Relaxed structures: R-3m PdCoO2(0001) on Cmcm ZrGe2(021)

9 cells of PdCoO2(0001) on 2 of ZrGe2(021), with [41-50] along [100]; the film is strained by +3.7% and +0.4% in the plane and −0.6% along its normal. The learned potential PET-MAD placed the film on the substrate, for up to three pairs of terminations. DFT then relaxed up to 6 Å on each side of the interface, with the rest of the substrate held and the rest of the film rigid, and the same atoms of each slab alone.

The interface (18 Co, 32 Ge, 36 O, 18 Pd and 16 Zr atoms), relaxed in r2SCAN+rVV10:
120
Lattice="-7.62 0 0 1.905 -8.4493 0 0 0 38.4" pbc="T T F"
Ge -3.809 -3.385 7.363
Ge 0.001 -3.385 7.363
Ge -3.806 -7.29 7.68
Ge 0.004 -7.29 7.68
Zr -5.715 -1.574 8.506
Zr -1.905 -1.574 8.506
Zr -5.717 -5.183 8.685
Zr -1.907 -5.183 8.685
Ge -5.711 -8.003 9.262
Ge -1.901 -8.003 9.262
Ge -3.811 -3.15 9.835
Ge -0.001 -3.15 9.835
Ge -3.812 -5.571 10.652
Ge -0.002 -5.571 10.652
Ge -5.715 -0.462 11.111
Ge -1.905 -0.462 11.111
Zr -5.716 -3.252 11.861
Zr -1.906 -3.252 11.861
Zr -5.717 -6.968 12.099
Zr -1.907 -6.968 12.099
Ge -3.81 -1.297 12.787
Ge 0 -1.297 12.787
Ge -3.81 -4.735 13.178
Ge 0 -4.735 13.178
Ge -3.81 -7.138 14.084
Ge 0 -7.138 14.084
Ge -5.715 -2.126 14.476
Ge -1.905 -2.126 14.476
Zr -5.711 -4.901 15.186
Zr -1.9 -4.917 15.186
Zr -3.828 -0.155 15.45
Zr -0.003 -0.167 15.45
Ge -3.793 -2.951 16.142
Ge -0.008 -2.958 16.165
Ge -3.801 -6.379 16.555
Ge 0.005 -6.391 16.563
Ge -1.91 -0.369 17.454
Ge -5.735 -0.316 17.512
Ge -5.704 -3.78 17.838
Ge -1.907 -3.833 17.885
Zr -5.686 -6.581 18.516
Zr -1.91 -6.627 18.549
Zr -0.022 -1.882 18.9
Zr -3.84 -1.848 18.863
Ge 0.068 -4.704 19.444
Ge -3.835 -4.58 19.531
Ge 0.078 -8.22 19.856
Ge -3.8 -8.258 20.015
Pd -5.674 -4.856 21.248
Pd -6.132 -1.895 21.246
Pd -5.572 -7.554 21.336
Pd -0.433 -6.368 21.272
Pd -3.085 -6.041 21.264
Pd -3.793 -0.267 21.304
Pd -0.627 -3.762 21.436
Pd -3.528 -3.095 21.366
Pd -1.331 -1.348 21.434
O -5.08 -7.672 23.433
O -0.2 -6.726 23.419
O -2.961 -5.814 23.418
O -5.699 -4.848 23.422
O -6.327 -2.051 23.429
O -4.194 -0.177 23.43
O -0.841 -3.91 23.479
O -3.575 -2.973 23.46
O -1.462 -1.131 23.492
Co 0.932 -7.974 24.383
Co -1.825 -7.044 24.368
Co -4.578 -6.102 24.367
Co 0.293 -5.164 24.378
Co -2.466 -4.23 24.383
Co -5.214 -3.285 24.375
Co -0.334 -2.349 24.41
Co -3.096 -1.41 24.404
Co -5.845 -0.471 24.363
O -0.7 -8.273 25.318
O -3.454 -7.346 25.307
O 1.415 -6.399 25.309
O -1.34 -5.472 25.313
O -4.091 -4.531 25.313
O 0.791 -3.595 25.32
O -1.971 -2.66 25.332
O -4.732 -1.706 25.316
O 0.158 -0.76 25.319
Pd -0.695 -8.285 27.306
Pd -3.447 -7.346 27.306
Pd 1.421 -6.407 27.306
Pd -1.33 -5.469 27.306
Pd -4.082 -4.53 27.306
Pd 0.786 -3.591 27.306
Pd -1.965 -2.652 27.306
Pd -4.717 -1.713 27.306
Pd 0.151 -0.775 27.306
O -0.691 -8.287 29.272
O -3.443 -7.348 29.272
O 1.425 -6.41 29.272
O -1.326 -5.471 29.272
O -4.078 -4.532 29.272
O 0.79 -3.593 29.272
O -1.961 -2.655 29.272
O -4.713 -1.716 29.272
O 0.155 -0.777 29.272
Co -5.074 -7.651 30.234
Co -0.205 -6.712 30.234
Co -2.957 -5.773 30.234
Co -5.709 -4.834 30.234
Co -0.84 -3.896 30.234
Co -3.592 -2.957 30.234
Co -6.344 -2.018 30.234
Co -1.475 -1.079 30.234
Co -4.227 -0.14 30.234
O 0.921 -7.959 31.079
O -1.83 -7.02 31.079
O -4.582 -6.081 31.079
O 0.286 -5.142 31.079
O -2.465 -4.204 31.079
O -5.217 -3.265 31.079
O -0.349 -2.326 31.079
O -3.1 -1.387 31.079
O -5.852 -0.448 31.079

The strained slab of R-3m PdCoO2(0001) alone (18 Co, 36 O and 18 Pd atoms), relaxed in r2SCAN+rVV10:
72
Lattice="-7.62 0 0 1.905 -8.4493 0 0 0 23.04" pbc="T T F"
Pd -5.07 -7.648 6.681
Pd -0.202 -6.709 6.681
Pd -2.953 -5.771 6.681
Pd -5.705 -4.832 6.681
Pd -0.837 -3.893 6.681
Pd -3.588 -2.954 6.681
Pd -6.34 -2.015 6.681
Pd -1.472 -1.077 6.681
Pd -4.223 -0.138 6.681
O -5.062 -7.671 8.714
O -0.194 -6.732 8.715
O -2.946 -5.793 8.714
O -5.697 -4.854 8.715
O -0.829 -3.915 8.715
O -3.58 -2.977 8.715
O -6.332 -2.038 8.714
O -1.464 -1.099 8.714
O -4.215 -0.16 8.715
Co 0.93 -7.973 9.649
Co -1.822 -7.034 9.649
Co -4.574 -6.096 9.649
Co 0.295 -5.157 9.649
Co -2.457 -4.218 9.649
Co -5.209 -3.279 9.649
Co -0.341 -2.34 9.649
Co -3.092 -1.402 9.649
Co -5.844 -0.463 9.649
O -0.7 -8.275 10.588
O -3.451 -7.337 10.588
O 1.417 -6.397 10.588
O -1.334 -5.459 10.588
O -4.086 -4.52 10.588
O 0.782 -3.581 10.588
O -1.97 -2.643 10.588
O -4.721 -1.703 10.588
O 0.147 -0.765 10.588
Pd -0.698 -8.278 12.585
Pd -3.45 -7.339 12.585
Pd 1.419 -6.401 12.585
Pd -1.333 -5.462 12.585
Pd -4.085 -4.523 12.585
Pd 0.784 -3.584 12.585
Pd -1.968 -2.646 12.585
Pd -4.72 -1.707 12.585
Pd 0.149 -0.768 12.585
O -0.694 -8.28 14.552
O -3.446 -7.342 14.552
O 1.423 -6.403 14.552
O -1.329 -5.464 14.552
O -4.081 -4.525 14.552
O 0.788 -3.586 14.552
O -1.964 -2.648 14.552
O -4.716 -1.709 14.552
O 0.153 -0.77 14.552
Co -5.076 -7.644 15.514
Co -0.208 -6.705 15.514
Co -2.96 -5.766 15.514
Co -5.711 -4.828 15.514
Co -0.843 -3.889 15.514
Co -3.595 -2.95 15.514
Co -6.346 -2.011 15.514
Co -1.478 -1.072 15.514
Co -4.23 -0.133 15.514
O 0.919 -7.952 16.359
O -1.833 -7.013 16.359
O -4.585 -6.074 16.359
O 0.284 -5.136 16.359
O -2.468 -4.197 16.359
O -5.22 -3.258 16.359
O -0.351 -2.319 16.359
O -3.103 -1.38 16.359
O -5.855 -0.442 16.359
